Fr2KGaCl6 (Fm-3m)

This crystal was built from Fr2KAlCl6 (Fm-3m; itself a constructed crystal) by replacing Al by Ga.

HSE06: hybrid DFT (VASP), gave the structure
r2SCAN: meta-GGA DFT (VASP), relaxed for itself
PET-MAD-S 1.6: machine-learned potential, relaxed for itself
SCAN: meta-GGA DFT (VASP), relaxed for itself

Computing times, on virtual CPUs of a shared Intel Xeon server
Method | k-points | One run
HSE06 (VASP) | 2×2×2 | 4.1 min on 2 CPUs
r2SCAN (VASP) | 4×4×4 | 3.1 min on 1 CPU
SCAN (VASP) | 4×4×4 | 2.9 min on 2 CPUs
TPSSh (VASP) | 3×3×3 | 2 min on 12 CPUs
HSE06+BSE (VASP) | 4×4×4 | 15 min on 16 CPUs
PET-MAD-S 1.6 | n/a | under 1 s on 1 CPU
One run is the wall time to compute the 10-atom cell from scratch, at fixed geometry with those k-points, plus any analysis of its bands, orbitals and charges, which differs between methods. Semilocal runs correct the energies, forces and stresses of HSE06 (VASP) for a coarse k-mesh, and a single run's time leaves them out. The time of a method with +BSE in its name includes its semilocal bands and screening, but not the run whose gap it borrows.

Optical values are for the mean permittivity over polarisations, from direct transitions, broadened by 0.1 eV or more, and lack excitons, local fields and phonons. They have a k-mesh of their own, which can leave them a few per cent off. For HSE06 they come from its own bands, often on a coarser mesh. The onset of absorption is not the band gap. In tests on known crystals, it was typically 23% too low in PBEsol and 8% too low in r2SCAN, but 9% too high with the hybrid HSE06. They have a k-mesh of their own (6×6×6), which can leave them a few per cent off. In tests on transparent crystals, the index at 589 nm was typically 11% too high in PBEsol and 6% too high in r2SCAN, and 3 or 4% off with the hybrid HSE06. In tests on known crystals, the index and extinction at 193 nm were typically 0.1 off, and at times 0.6. A method whose gap is too narrow can find absorption in a crystal that is really transparent at that wavelength. The HSE06 k-mesh is coarse, which can put its gap about 0.05 eV off.

data_Fr2KGaCl6
_symmetry_space_group_name_H-M 'Fm-3m'
_symmetry_Int_Tables_number 225
_cell_length_a 10.853
_cell_length_b 10.853
_cell_length_c 10.853
_cell_angle_alpha 90
_cell_angle_beta 90
_cell_angle_gamma 90
loop_
_atom_site_label
_atom_site_fract_x
_atom_site_fract_y
_atom_site_fract_z
Ga1 0 0 0.5
Cl1 0 0 0.2806
K1 0 0 0
Fr1 0.25 0.25 0.25

K has 6 Cl at 3.05 Å; Ga has 6 Cl at 2.38 Å.

Property | HSE06 | r2SCAN | PET-MAD-S 1.6 | SCAN
Band gap (eV) | 4.81 | 3.97 | n/a | 3.97
Formation energy (eV/atom) | −1.743 | −1.909 | −1.952 | −1.911
Volume per atom (Å³) | 31.96 | 31.16 | 30.83 | 30.79
Onset of strong absorption (10 per μm), in eV | 5.84 | n/a | n/a | n/a
Reflectance at 589 nm (%) | 6.6 | 7.6 | n/a | n/a
Refractive index at 589 nm | 1.69 | 1.76 | n/a | n/a
Extinction coefficient at 193 nm | 0.07 | 0.02 | n/a | n/a
Bulk modulus (GPa) | n/a | n/a | 23 | n/a

In HSE06 the gap is direct; the valence edge is mainly Cl p; the conduction edge is mainly Ga s and Cl p. Excitons were added by the Bethe-Salpeter equation (HSE06+BSE, in VASP), on PBEsol bands moved rigidly to the gap of HSE06. In tests, such excitons' binding energies lay up to 35% above those of published calculations. The ions are held still. In a polar crystal their screening weakens the real binding, at times severalfold if it is well under 1 eV. The equation's k-mesh and limited bands can put its refractive index 5% off, or 10% near the absorption edge. HSE06's gap is often 1 to 3 eV too narrow in a wide-gap crystal, and about 1 eV in a thin film, which puts the excitons too low by as much, and an index up to 15% too high. In HSE06+BSE, the lowest direct exciton's binding energy is 1.33 eV, the lowest bright exciton's energy is 4.02 eV, the onset of strong absorption is 3.90 eV and the mean refractive index at 589 nm is 1.82. The binding energy counts from the smallest direct gap, and that exciton is dark or weak.

At 0 K, PBEsol in the program VASP finds no imaginary vibration at the zone centre.